Relaxed crystal structures

Tb2RhIr (Fm-3m), relaxed in r2SCAN:
{"group": "Fm-3m", "cell": {"a": 6.835}, "sites": [["Tb", "8c", 0.25, 0.25, 0.25], ["Rh", "4a", 0, 0, 0], ["Ir", "4b", 0.5, 0.5, 0.5]]}

IrIn (Pm-3m), relaxed in r2SCAN:
{"group": "Pm-3m", "cell": {"a": 3.225}, "sites": [["In", "1b", 0.5, 0.5, 0.5], ["Ir", "1a", 0, 0, 0]]}

Np2NiIr3 (R-3m), relaxed in r2SCAN:
{"group": "R-3m", "cell": {"a": 5.395, "c": 12.345}, "sites": [["Np", "6c", 0, 0, 0.3744], ["Ni", "3a", 0, 0, 0], ["Ir", "9d", 0.5, 0, 0.5]]}
